Relaxed point defects in Pb5Zr3Ti2O15 (Cm)

Each is one defect in a periodic cell, named by the atoms that it adds and removes. Nearby atoms may have rearranged, and its site needn't be the most stable one. Unless it was free, the lattice is the bulk crystal's, which may come from another functional.

Zr in place of one O atom (O59Pb20Ti8Zr13, charge +4), loosely relaxed in r2SCAN:
100
Lattice="6.7094 2.8895 6.939 8.6435 -8.6685 0.0103 10.5775 2.8895 -6.9184" pbc="T T T"
O 15.254 -2.885 -6.171
O 17.7 -4.464 -5.368
O 9.457 1.448 -5.334
Ti 13.426 -2.818 -5.114
O 11.805 3.455 -5.123
Pb 11.393 -0.007 -4.151
O 14.038 -4.331 -4.104
O 13.987 -1.464 -4.029
Zr 18.13 -5.809 -3.793
Pb 19.497 -2.725 -3.773
O 13.58 1.402 -3.808
O 16.171 0.19 -3.408
O 16.245 -5.927 -3.247
Pb 7.792 -0.106 -2.809
Pb 16.18 -2.935 -2.719
O 10.331 1.45 -2.575
O 9.959 -1.295 -2.502
Zr 14.311 -5.81 -2.445
O 9.646 -4.277 -2.351
O 18.67 -4.304 -2.448
O 18.572 -1.434 -2.323
Zr 14.34 0.021 -2.342
O 12.255 -5.585 -2.184
O 20.954 -2.894 -1.826
O 12.369 -0.189 -1.761
Ti 10.472 -5.616 -1.47
Pb 20.843 0.11 -1.454
Pb 12.22 2.845 -1.447
Pb 12.455 -2.887 -1.335
O 14.794 -4.268 -1.213
O 14.985 -1.541 -1.209
O 6.47 -1.424 -1.241
Pb 3.608 0.346 -1.199
O 14.885 4.273 -1.246
O 14.919 1.468 -1.112
O 5.932 1.428 -1.046
Ti 10.566 -0.069 -0.927
Ti 19.154 -2.949 -0.818
O 8.656 0.171 -0.587
O 17.321 2.79 -0.574
O 17.305 -3.033 -0.44
Pb 17.345 0.286 -0.162
Pb 8.685 -2.896 -0.07
Pb 8.816 2.816 -0.079
O 9.166 -6.074 -0.043
O 11.16 -4.478 0.084
O 19.659 -4.451 0.222
O 10.923 -1.534 0.249
O 19.583 1.312 0.222
O 11.057 1.41 0.151
Zr 6.653 -5.807 0.314
O 19.666 -1.602 0.349
O 2.334 -1.492 0.296
Zr 6.699 -0.045 0.344
Zr 15.341 -2.834 0.417
Zr 15.289 2.967 0.361
O 13.316 -2.877 0.92
O 4.723 -0.349 0.982
O 13.333 2.775 0.987
Pb 13.915 -5.757 1.159
Pb 21.837 -2.735 1.195
Pb 13.235 0.223 1.207
Zr 10.893 -6.11 1.315
Pb 4.796 -3.037 1.271
O 15.986 1.407 1.537
O 15.823 -4.481 1.567
O 7.381 -1.502 1.552
O 7.16 1.474 1.629
O 7.134 -4.322 1.652
O 16.001 -1.507 1.739
Ti 11.446 -2.874 1.806
Ti 2.971 -0.273 1.795
Ti 11.498 2.898 1.854
O 9.601 2.8 2.172
O 9.608 -2.971 2.254
Pb 18.314 -2.666 2.322
O 18.331 -0.115 2.388
O 12.047 -7.222 2.686
O 11.769 -4.581 2.68
Pb 9.556 0.073 2.801
O 20.548 -4.314 2.872
O 11.842 1.338 2.888
O 11.98 -1.661 3.066
Zr 16.257 0.066 3.09
Zr 16.373 -5.78 3.211
Zr 7.603 -2.775 3.152
O 14.234 0.118 3.411
O 14.329 -5.8 3.556
Pb 14.172 -2.809 3.854
Pb 5.823 0.095 4.133
Zr 12.378 -5.785 4.435
O 16.713 -4.225 4.451
O 8.194 -1.386 4.463
Zr 12.436 0.022 4.547
O 8.2 1.325 4.461
O 10.48 -0.169 5.178
O 13.044 -4.231 5.577
O 13.296 -1.476 5.685
Ti 8.63 0.058 6.005
Pb 15.368 -5.657 6.814

Zr in place of one O atom (O59Pb20Ti8Zr13, charge +6), relaxed in r2SCAN:
100
Lattice="6.7094 2.8895 6.939 8.6435 -8.6685 0.0103 10.5775 2.8895 -6.9184" pbc="T T T"
O 15.306 -2.909 -6.078
Pb 15.185 -0.284 -5.705
O 17.943 -4.418 -5.196
O 9.44 1.472 -5.247
Ti 13.308 -2.921 -5.128
Pb 11.333 0.03 -4.21
O 13.961 -4.294 -3.978
O 13.994 -1.497 -4.034
Pb 19.402 -2.854 -3.816
O 13.59 1.501 -3.844
Zr 17.96 -5.85 -3.68
O 16.181 0.137 -3.349
O 16.137 -5.98 -3.105
Pb 15.845 -2.839 -3.045
Pb 7.73 -0.207 -2.87
O 9.704 -4.477 -2.528
O 9.993 -1.309 -2.472
O 10.339 1.474 -2.52
Zr 14.22 -5.844 -2.388
Zr 14.302 0.128 -2.384
O 18.702 -4.342 -2.344
O 18.642 -1.464 -2.312
O 12.138 -6.012 -2.184
O 21.028 -2.83 -1.721
O 12.365 -0.122 -1.665
Ti 10.436 -5.728 -1.472
Pb 3.859 -0.064 -1.54
Pb 12.185 2.943 -1.461
Pb 12.456 -2.764 -1.398
Pb 20.783 -0.028 -1.412
O 14.852 -1.589 -1.326
O 6.29 -1.371 -1.197
O 14.884 4.221 -1.242
O 14.609 -4.34 -1.057
O 5.854 1.35 -1.026
O 14.954 1.371 -0.968
Ti 10.579 -0.024 -0.933
Ti 19.059 -2.873 -0.837
O 8.643 0.205 -0.632
O 17.346 2.828 -0.519
O 17.297 -2.94 -0.294
O 11.275 -4.465 -0.085
Pb 17.179 0.244 -0.128
Pb 8.857 2.723 -0.11
Pb 8.782 -2.951 -0.021
O 9.127 -5.904 0.055
O 11.243 -7.496 0.228
O 10.948 1.535 0.233
O 19.692 -4.286 0.259
Zr 15.328 -2.82 0.345
O 10.849 -1.483 0.269
O 19.701 -1.497 0.349
Zr 6.82 -0.076 0.342
O 19.669 1.362 0.252
Zr 6.673 -5.835 0.373
O 2.444 -1.514 0.355
Zr 15.288 2.995 0.413
O 13.239 -2.642 0.877
O 13.327 2.878 1.029
Pb 13.952 -5.79 1.062
Pb 21.661 -2.896 1.111
O 4.881 -0.233 1.213
Pb 13.459 0.012 1.216
Zr 10.928 -5.84 1.329
O 15.68 -1.209 1.523
O 7.251 1.589 1.503
O 7.521 -1.508 1.574
O 16.007 1.506 1.647
Ti 3.168 -0.174 1.672
O 7.152 -4.416 1.795
O 15.611 -4.301 1.778
Ti 11.5 -2.745 1.802
Ti 11.545 2.794 1.837
O 9.672 -3.147 2.161
Pb 18.333 -3.14 2.32
O 18.26 -0.033 2.333
O 9.559 3.049 2.256
O 11.945 -4.486 2.691
O 11.61 -7.23 2.802
O 20.493 -4.265 2.839
Pb 9.593 -0.043 2.89
O 11.811 1.477 3.044
O 11.877 -1.5 3.054
Zr 16.292 0.043 3.125
Zr 7.566 -2.816 3.165
Zr 7.679 2.82 3.193
O 14.279 -6.084 3.54
O 14.248 0.194 3.513
Pb 14.282 -3.008 3.831
Pb 5.845 0.116 4.167
Zr 12.344 -5.823 4.456
O 8.295 -1.428 4.474
O 8.198 1.339 4.487
O 16.338 -4.335 4.616
Zr 12.477 -0.081 4.615
O 10.499 -0.028 5.207
O 13.284 -4.392 5.69
O 13.26 -1.543 5.768
Ti 8.633 0.01 6.075
Pb 15.334 -5.553 6.649

Zr in place of one O atom (O59Pb20Ti8Zr13, charge -2), loosely relaxed in r2SCAN:
100
Lattice="6.7094 2.8895 6.939 8.6435 -8.6685 0.0103 10.5775 2.8895 -6.9184" pbc="T T T"
O 15.33 -2.8 -6.163
Pb 15.346 -0.313 -5.66
O 9.441 1.428 -5.4
O 17.542 -4.419 -5.205
Ti 13.38 -2.931 -5.207
O 11.561 3.276 -4.911
Pb 11.371 -0.196 -4.297
O 14.188 -4.317 -4.076
O 14.066 -1.519 -4.006
O 13.572 1.308 -3.817
Zr 9.627 2.778 -3.831
Pb 19.329 -2.811 -3.594
O 16.225 0.13 -3.385
O 16.31 -6.083 -3.302
Pb 16.036 -2.883 -2.995
Pb 7.782 -0.084 -2.844
O 10.288 1.212 -2.66
Zr 14.337 -5.83 -2.483
O 10.028 -1.431 -2.466
Zr 14.329 -0.011 -2.385
O 9.719 -4.26 -2.318
O 18.866 -4.737 -2.203
O 18.805 -0.956 -2.106
O 12.352 -5.582 -1.996
O 20.991 -2.847 -1.741
O 12.412 -0.262 -1.73
Pb 12.221 -2.761 -1.451
Ti 10.517 -5.676 -1.369
O 15.056 -4.246 -1.352
Pb 20.903 0.006 -1.43
Pb 12.229 2.91 -1.413
O 15.109 -1.505 -1.197
O 6.475 -1.44 -1.215
O 14.879 4.286 -1.218
Pb 3.5 0.35 -1.075
O 14.992 1.409 -1.12
O 6.032 1.461 -1.066
Ti 10.507 -0.026 -1.013
Ti 19.173 -2.895 -0.831
O 8.634 0.194 -0.639
O 17.307 2.964 -0.597
O 17.37 -2.806 -0.436
Pb 17.154 -0.217 -0.306
O 8.953 -5.964 -0.054
Pb 8.583 -2.911 -0.145
Pb 8.844 2.817 -0.119
O 11.048 1.443 0.088
O 11.021 -4.222 0.178
O 19.633 1.417 0.237
Zr 6.804 -5.848 0.295
O 2.247 -1.453 0.288
O 10.908 -1.421 0.26
Zr 15.288 2.865 0.343
O 19.64 -4.413 0.365
Zr 15.282 -3.041 0.356
O 19.75 -1.445 0.394
Zr 6.604 0.002 0.369
O 13.294 -2.642 0.786
Pb 13.62 -5.6 0.997
O 4.684 -0.32 1.046
O 13.342 2.889 0.978
Pb 13.083 -0.141 1.21
Zr 10.749 -6.121 1.307
Pb 22.006 -2.764 1.262
O 7.12 -4.194 1.556
O 15.999 -1.473 1.598
O 7.45 -1.376 1.571
O 7.161 1.54 1.577
O 16.386 -4.211 1.657
Ti 11.338 -2.955 1.696
O 16.027 1.486 1.657
Ti 11.527 2.908 1.818
Ti 2.892 -0.232 1.882
Pb 18.214 -2.88 2.248
O 9.648 2.682 2.196
O 9.606 -2.944 2.311
O 18.372 -0.059 2.442
O 11.903 -4.504 2.718
Pb 9.528 0.223 2.777
O 3.226 1.343 2.881
O 11.903 1.352 2.895
O 20.556 -4.351 2.955
O 12.033 -1.577 2.981
Zr 16.293 -5.719 3.128
Zr 7.646 -2.704 3.146
Zr 16.229 -0.041 3.081
O 14.246 0.029 3.427
O 14.297 -5.818 3.539
Pb 14.019 -2.798 3.845
Pb 5.895 0.147 4.122
Zr 12.347 -5.833 4.399
O 8.108 -1.181 4.396
O 8.181 1.449 4.409
O 16.778 -4.239 4.457
Zr 12.398 0.04 4.507
O 10.464 -0.087 5.151
O 13.005 -4.217 5.583
O 13.273 -1.465 5.667
Ti 8.622 -0.028 6.002
Pb 6.873 2.742 6.786

Zr in place of one O atom (O59Pb20Ti8Zr13, charge +3, atomic moments summing to 0.8 μB), loosely relaxed in r2SCAN:
100
Lattice="6.7094 2.8895 6.939 8.6435 -8.6685 0.0103 10.5775 2.8895 -6.9184" pbc="T T T"
O 15.267 -2.787 -6.135
Pb 15.11 -0.205 -5.681
O 17.767 -4.392 -5.321
O 9.468 1.493 -5.349
Ti 13.376 -2.92 -5.102
O 11.816 3.461 -5.114
Pb 11.364 0.008 -4.18
O 14.049 -4.326 -4.074
O 13.956 -1.52 -3.999
O 13.625 1.339 -3.872
Zr 18.108 -5.783 -3.788
Pb 19.544 -2.759 -3.817
O 16.151 0.106 -3.385
O 16.25 -5.944 -3.212
Pb 16.014 -2.895 -2.876
Pb 7.777 -0.2 -2.853
O 10.362 1.505 -2.579
O 9.97 -1.273 -2.454
Zr 14.329 -5.851 -2.444
O 18.712 -4.286 -2.439
O 18.606 -1.448 -2.359
O 9.625 -4.247 -2.304
Zr 14.311 0.054 -2.323
O 12.283 -5.582 -2.12
O 20.998 -2.857 -1.84
O 12.359 -0.128 -1.713
Ti 10.488 -5.664 -1.461
Pb 12.162 2.903 -1.466
Pb 12.488 -2.92 -1.391
Pb 20.794 0.066 -1.444
O 14.924 -1.568 -1.265
O 14.761 -4.251 -1.234
O 6.521 -1.475 -1.2
O 14.922 4.281 -1.224
Pb 3.612 0.294 -1.145
O 14.925 1.474 -1.08
O 5.939 1.417 -1.032
Ti 10.561 -0.068 -0.937
Ti 19.103 -2.851 -0.848
O 8.659 0.253 -0.591
O 17.325 2.79 -0.568
O 17.305 -2.939 -0.399
Pb 8.636 -3.016 -0.163
O 9.179 -6.077 -0.068
Pb 17.362 0.305 -0.101
Pb 8.816 2.707 -0.13
O 19.715 -4.274 0.209
O 11.043 -4.215 0.179
O 19.585 1.352 0.237
O 11.008 1.586 0.195
Zr 6.616 -5.821 0.318
O 2.366 -1.504 0.28
O 19.702 -1.482 0.292
O 10.904 -1.356 0.322
Zr 6.705 -0.087 0.333
Zr 15.376 -2.843 0.377
Zr 15.272 2.943 0.394
O 13.296 -2.772 0.839
O 4.757 -0.328 0.987
O 13.336 2.957 1.037
Pb 21.704 -2.969 1.131
Zr 10.92 -6.112 1.222
Pb 13.937 -5.789 1.168
Pb 13.292 -0.193 1.276
O 15.739 -4.423 1.616
O 7.25 -4.29 1.592
O 7.197 1.533 1.551
O 16.051 1.495 1.621
Ti 11.422 -2.981 1.734
O 7.484 -1.389 1.655
O 15.732 -1.357 1.671
Ti 2.993 -0.213 1.819
Ti 11.528 2.747 1.813
O 9.595 2.992 2.152
Pb 18.341 -3.156 2.401
O 9.68 -2.852 2.371
O 18.288 -0.082 2.355
O 12.058 -7.241 2.748
O 11.85 -4.567 2.686
Pb 9.554 -0.276 2.692
O 20.472 -4.256 2.841
O 12.099 -1.556 2.977
O 11.856 1.399 2.957
Zr 7.527 -2.824 3.135
Zr 16.295 0.017 3.115
Zr 7.753 2.806 3.197
O 14.266 0.225 3.463
O 14.356 -5.855 3.557
Pb 14.189 -2.876 3.857
Pb 5.82 0.102 4.172
O 16.764 -4.208 4.336
Zr 12.378 -5.806 4.441
O 8.224 -1.432 4.457
Zr 12.425 -0.022 4.541
O 8.178 1.292 4.466
O 10.511 -0.198 5.222
O 13.077 -4.238 5.589
O 13.363 -1.48 5.681
Ti 8.636 0.058 5.976
Pb 15.361 -5.688 6.843

Zr in place of one O atom (O59Pb20Ti8Zr13, charge +5, atomic moments summing to 0.6 μB), loosely relaxed in r2SCAN:
100
Lattice="6.7094 2.8895 6.939 8.6435 -8.6685 0.0103 10.5775 2.8895 -6.9184" pbc="T T T"
O 15.311 -2.843 -6.102
Pb 15.237 -0.297 -5.692
O 9.423 1.493 -5.286
O 17.843 -4.382 -5.147
Ti 13.32 -2.921 -5.131
Pb 11.325 0.011 -4.185
O 14.013 -4.285 -4.008
O 13.993 -1.499 -4.029
O 13.652 1.488 -3.87
Pb 19.391 -2.896 -3.804
Zr 17.976 -5.857 -3.678
O 16.185 0.082 -3.332
O 16.139 -6 -3.149
Pb 15.87 -2.814 -3.061
Pb 7.745 -0.205 -2.854
O 9.68 -4.449 -2.46
O 9.996 -1.329 -2.458
O 10.295 1.435 -2.519
Zr 14.234 -5.831 -2.399
Zr 14.304 0.103 -2.368
O 18.681 -4.362 -2.325
O 18.622 -1.491 -2.311
O 12.166 -5.805 -2.19
O 20.998 -2.866 -1.749
O 12.359 -0.113 -1.692
Ti 10.458 -5.754 -1.452
Pb 3.919 -0.089 -1.455
Pb 12.45 -2.812 -1.389
Pb 20.824 -0.035 -1.396
Pb 12.181 2.959 -1.44
O 14.862 -1.593 -1.315
O 14.827 4.182 -1.266
O 6.322 -1.372 -1.227
O 14.631 -4.333 -1.061
O 5.895 1.378 -1.046
O 14.948 1.353 -0.956
Ti 10.57 -0.044 -0.926
Ti 19.072 -2.863 -0.827
O 8.639 0.198 -0.61
O 17.32 2.83 -0.547
O 17.312 -2.931 -0.272
Pb 17.186 0.245 -0.116
Pb 8.84 2.701 -0.105
O 11.34 -7.29 0.048
O 11.21 -4.347 0.002
Pb 8.763 -3.038 -0.029
Pb 0.247 0.085 0.019
O 9.093 -5.858 0.068
O 10.948 1.545 0.227
Zr 6.697 -5.87 0.345
O 19.698 -4.283 0.266
Zr 15.339 -2.832 0.348
O 2.352 -1.458 0.28
O 10.876 -1.453 0.282
O 19.719 -1.482 0.338
O 19.645 1.379 0.259
Zr 6.79 -0.092 0.356
Zr 15.276 2.977 0.403
O 13.257 -2.638 0.883
O 4.774 -0.241 0.977
O 13.318 2.901 1.028
Pb 13.945 -5.796 1.051
Pb 21.678 -2.938 1.15
Pb 13.435 -0.047 1.222
Zr 10.906 -5.833 1.328
O 15.693 -1.214 1.529
O 7.22 1.57 1.517
O 7.454 -1.487 1.621
Ti 3.082 -0.174 1.703
O 16.037 1.521 1.659
O 7.155 -4.381 1.75
O 15.631 -4.316 1.764
Ti 11.49 -2.773 1.796
Ti 11.527 2.773 1.837
O 9.655 -3.079 2.203
O 9.549 3.021 2.235
Pb 18.313 -3.164 2.335
O 18.272 -0.056 2.346
O 11.921 -4.481 2.694
O 11.658 -7.218 2.755
O 20.464 -4.271 2.853
Pb 9.58 -0.073 2.874
O 11.915 -1.517 3.047
O 11.815 1.448 3.019
Zr 16.293 0.017 3.137
Zr 7.579 -2.831 3.172
Zr 7.671 2.813 3.212
O 14.272 -6.054 3.548
O 14.253 0.19 3.495
Pb 14.284 -3.022 3.856
Pb 5.832 0.139 4.167
O 8.186 1.29 4.444
Zr 12.346 -5.808 4.472
O 8.297 -1.443 4.488
O 16.429 -4.298 4.556
Zr 12.484 -0.089 4.599
O 10.509 -0.045 5.214
O 13.123 -4.309 5.638
O 13.303 -1.51 5.768
Ti 8.63 -0.014 6.046

Zr in place of one O atom (O59Pb20Ti8Zr13, charge -1, atomic moments summing to 1 μB), loosely relaxed in r2SCAN:
100
Lattice="6.7094 2.8895 6.939 8.6435 -8.6685 0.0103 10.5775 2.8895 -6.9184" pbc="T T T"
O 15.335 -2.791 -6.158
Pb 15.342 -0.307 -5.676
O 9.435 1.437 -5.408
O 17.544 -4.423 -5.22
Ti 13.385 -2.937 -5.187
O 11.565 3.28 -4.932
Pb 11.376 -0.193 -4.289
O 14.185 -4.308 -4.065
O 14.062 -1.511 -4.018
O 13.578 1.334 -3.816
Zr 9.622 2.783 -3.832
Pb 19.298 -2.821 -3.61
O 16.22 0.131 -3.392
O 16.305 -6.079 -3.306
Pb 16.035 -2.884 -2.992
Pb 7.789 -0.071 -2.839
O 10.274 1.215 -2.66
Zr 14.337 -5.825 -2.462
O 10.026 -1.432 -2.468
Zr 14.329 -0.004 -2.379
O 9.73 -4.288 -2.334
O 18.862 -4.698 -2.222
O 18.794 -0.988 -2.119
O 12.35 -5.589 -1.972
O 20.987 -2.839 -1.751
O 12.406 -0.263 -1.739
Ti 10.513 -5.69 -1.38
Pb 12.22 -2.765 -1.433
Pb 20.903 -0.006 -1.428
Pb 12.231 2.918 -1.409
O 15.062 -4.249 -1.344
O 15.109 -1.499 -1.2
O 6.474 -1.444 -1.207
O 14.876 4.286 -1.225
Pb 3.501 0.323 -1.088
O 14.99 1.42 -1.128
O 6.02 1.452 -1.064
Ti 10.507 -0.023 -1.004
Ti 19.196 -2.898 -0.804
O 8.634 0.193 -0.637
O 17.308 2.963 -0.597
O 17.385 -2.796 -0.423
Pb 17.185 -0.221 -0.306
Pb 8.587 -2.895 -0.138
Pb 8.84 2.813 -0.111
O 8.98 -5.963 -0.033
O 11.038 1.443 0.077
O 11.034 -4.235 0.201
O 19.628 1.408 0.223
Zr 6.794 -5.847 0.29
O 2.255 -1.457 0.283
O 10.899 -1.44 0.25
Zr 15.286 2.859 0.348
O 19.653 -4.423 0.368
Zr 15.283 -3.031 0.35
O 19.763 -1.44 0.406
Zr 6.603 0.003 0.371
O 13.301 -2.628 0.797
Pb 13.614 -5.583 1.003
O 4.672 -0.294 1.042
O 13.343 2.884 0.983
Pb 13.11 -0.116 1.207
Zr 10.741 -6.09 1.324
Pb 22.01 -2.774 1.273
O 7.124 -4.197 1.549
O 16.36 -4.226 1.645
O 16.009 -1.477 1.597
O 7.455 -1.38 1.569
O 7.174 1.538 1.574
Ti 11.351 -2.931 1.728
O 16.021 1.485 1.664
Ti 11.534 2.914 1.842
Ti 2.884 -0.235 1.874
O 9.654 2.693 2.2
O 9.609 -2.961 2.305
Pb 18.183 -2.897 2.263
O 18.374 -0.059 2.442
O 11.885 -4.505 2.7
Pb 9.523 0.217 2.78
O 11.844 -7.295 2.862
O 11.906 1.341 2.886
O 20.556 -4.352 2.967
O 12.021 -1.59 2.978
Zr 16.285 -5.732 3.123
Zr 7.64 -2.711 3.142
Zr 16.234 -0.039 3.076
O 14.243 -0.001 3.424
O 14.286 -5.81 3.52
Pb 14.059 -2.796 3.845
Pb 5.886 0.116 4.13
Zr 12.355 -5.828 4.412
O 16.776 -4.222 4.428
O 8.106 -1.183 4.39
O 8.185 1.457 4.42
Zr 12.4 0.045 4.52
O 10.463 -0.092 5.147
O 13.011 -4.216 5.575
O 13.279 -1.47 5.657
Ti 8.623 -0.035 6.004
Pb 6.866 2.731 6.779

Zr in place of one Pb atom (O60Pb19Ti8Zr13, charge +2), relaxed in r2SCAN:
100
Lattice="6.7094 2.8895 6.939 8.6435 -8.6685 0.0103 10.5775 2.8895 -6.9184" pbc="T T T"
O 15.253 -3.025 -6.028
O 18.017 -4.338 -5.246
O 9.24 1.353 -5.228
Ti 13.407 -2.773 -5.065
O 11.651 2.723 -4.752
Pb 11.279 0.048 -4.44
Pb 20.217 -3.066 -4.153
O 13.836 -4.377 -4.068
O 14.109 1.462 -4.042
O 13.862 -1.444 -3.921
Zr 18.16 -5.811 -3.82
O 16.284 -0.189 -3.332
O 16.278 -5.669 -3.247
Pb 7.354 -0.046 -2.873
Pb 16.205 -2.754 -2.794
O 18.748 -1.714 -2.559
O 10.308 -1.269 -2.573
O 10.175 -4.291 -2.534
Zr 14.328 -5.734 -2.414
O 19.21 -4.592 -2.41
Zr 14.352 0.114 -2.386
O 10.246 1.473 -2.401
O 12.332 -5.764 -1.863
O 21.1 -2.849 -1.799
O 12.559 0.693 -1.623
Pb 12.229 -2.987 -1.424
Pb 3.751 -0.086 -1.406
O 6.039 -1.291 -1.282
Pb 21.015 -0.104 -1.325
O 14.818 -4.246 -1.174
O 14.874 -1.469 -1.197
O 6.298 1.424 -1.227
O 15.307 1.435 -1.188
Zr 11.675 2.63 -1.225
O 15.091 4.268 -1.198
Ti 10.337 -0.09 -1.068
Ti 10.559 -5.828 -0.96
Ti 19.147 -2.925 -1.012
O 8.655 -5.62 -0.569
O 17.301 -3.012 -0.619
O 8.574 -0.152 -0.635
O 17.441 2.935 -0.43
Pb 17.045 -5.679 -0.061
Pb 8.728 -3.141 -0.084
Pb 17.275 0.127 -0.063
O 19.696 -4.473 0.146
O 2.482 -1.44 0.139
O 11.127 -1.305 0.11
O 10.934 -7.218 0.178
O 10.984 -4.251 0.164
O 19.699 -1.601 0.165
O 19.73 1.363 0.227
O 10.755 1.54 0.173
Zr 15.191 2.886 0.307
Zr 6.698 -5.839 0.395
Zr 15.242 -2.825 0.391
Zr 6.669 -0.014 0.38
O 13.16 2.714 0.473
O 4.643 0.118 0.815
O 13.271 -2.892 0.916
Pb 12.973 -0.011 1.083
Pb 21.652 -2.745 1.179
Pb 13.323 -5.778 1.313
Pb 4.89 -2.852 1.335
O 7.254 -4.256 1.532
O 15.864 -4.381 1.554
O 15.951 -1.383 1.629
O 7.289 1.509 1.56
O 16.046 1.465 1.572
O 7.055 -1.505 1.674
Ti 11.508 -2.946 1.846
Ti 2.936 -0.033 1.839
Ti 11.379 2.938 1.813
O 9.614 -2.844 2.176
O 18.301 -0.007 2.214
O 9.609 3.006 2.282
Pb 18.078 -2.694 2.749
Pb 9.482 -0.047 2.789
O 11.932 1.444 2.796
O 11.912 -7.205 2.914
O 11.916 -4.352 2.917
O 11.916 -1.422 2.881
O 12.07 4.299 2.865
Zr 16.234 0.058 3.137
Zr 16.319 -5.745 3.182
Zr 7.719 -2.97 3.165
O 14.293 -5.721 3.5
O 14.332 0.162 3.726
Pb 14.462 -2.967 4.17
Pb 6.005 -0.018 4.162
O 16.678 -4.16 4.443
O 8.139 -1.414 4.442
O 8.136 1.379 4.417
Zr 12.41 -0.084 4.507
Zr 12.458 -5.831 4.569
O 10.396 -0.004 4.99
O 13.063 -4.265 5.711
O 12.9 -1.503 5.784
Ti 8.696 -0.046 6.03
Pb 6.943 2.751 6.876

Ti in place of one O atom (O59Pb20Ti9Zr12, charge +2), loosely relaxed in r2SCAN:
100
Lattice="6.7094 2.8895 6.939 8.6435 -8.6685 0.0103 10.5775 2.8895 -6.9184" pbc="T T T"
O 15.24 -2.906 -6.045
Pb 15.046 -0.045 -5.625
O 18.135 -4.266 -5.43
O 9.405 1.417 -5.319
Ti 13.431 -2.929 -5.082
O 11.682 3.199 -4.827
Pb 11.383 0.021 -4.199
O 13.944 -4.366 -4.039
O 13.942 -1.504 -3.997
O 13.727 1.277 -3.962
Zr 18.284 -5.693 -3.878
Pb 20.093 -2.557 -3.872
O 16.312 -5.706 -3.444
O 16.217 0.172 -3.355
Pb 16.323 -2.961 -2.764
Pb 7.793 -0.042 -2.773
Pb 16.389 2.69 -2.804
O 10.031 -1.24 -2.58
O 18.756 -4.203 -2.459
O 10.333 1.521 -2.546
Zr 14.359 -5.801 -2.425
O 18.736 -1.414 -2.413
Zr 14.335 -0.012 -2.363
O 10.062 -4.033 -2.163
O 12.435 -5.663 -1.784
O 21.029 -2.812 -1.781
O 12.381 -0.191 -1.793
Pb 12.297 -2.716 -1.554
Ti 10.555 -5.729 -1.467
Pb 12.131 2.852 -1.438
O 15.041 -4.265 -1.284
Pb 21.011 -0.129 -1.343
O 14.957 -1.531 -1.188
O 6.467 -1.397 -1.174
O 6.406 1.468 -1.15
O 14.879 1.555 -1.215
Pb 3.299 0.12 -1.125
O 15.027 4.393 -1.053
Ti 19.134 -2.932 -0.914
Ti 10.552 -0.028 -0.935
O 8.592 -5.924 -0.692
O 8.721 0.071 -0.567
O 17.289 2.887 -0.59
O 17.323 -2.857 -0.443
Pb 17.299 5.152 -0.405
Pb 8.573 -2.8 -0.115
Pb 8.539 2.798 -0.143
Pb 17.399 -0.066 0.004
O 19.703 -4.352 0.205
O 10.952 -1.595 0.164
O 19.606 1.304 0.204
O 11.101 1.401 0.181
Zr 6.659 -5.738 0.345
O 2.356 -1.66 0.252
O 19.69 -1.495 0.26
Zr 15.218 -2.9 0.381
Zr 6.594 0.015 0.37
Zr 15.252 2.842 0.415
O 10.841 -5.374 0.472
Ti 9.665 -6.872 0.674
O 13.167 -3.08 0.765
O 4.683 -0.127 1.016
O 13.319 2.818 0.982
Pb 13.027 -5.636 1.181
Pb 21.804 -2.875 1.253
Pb 13.251 0.198 1.32
O 15.922 -4.456 1.455
O 15.935 1.329 1.541
O 7.233 -4.229 1.587
O 7.431 -1.412 1.575
O 7.378 1.431 1.633
O 15.91 -1.527 1.72
Ti 11.474 2.885 1.845
Ti 11.491 -2.739 1.874
Ti 2.969 -0.013 1.985
O 9.636 2.961 2.145
Pb 18.202 -3.081 2.272
O 9.668 -2.944 2.276
O 18.276 -0.05 2.278
Pb 9.379 0.086 2.743
O 11.967 -4.296 2.89
O 20.582 -4.277 2.869
O 12.01 -1.397 2.929
O 11.892 1.428 2.908
O 12.062 -7.182 2.984
Zr 16.253 -5.764 3.093
Zr 7.616 -2.851 3.109
Zr 16.267 -0.014 3.15
O 14.267 0.155 3.522
O 14.377 -5.568 3.774
O 16.908 -4.04 4.056
Pb 14.216 -2.971 4.099
O 8.084 -1.255 4.357
O 8.202 1.525 4.499
Zr 12.45 -5.809 4.56
Zr 12.392 0.074 4.574
O 10.433 -0.121 5.128
O 12.798 -4.134 5.665
O 13.08 -1.419 5.724
Ti 8.704 -0.15 5.978
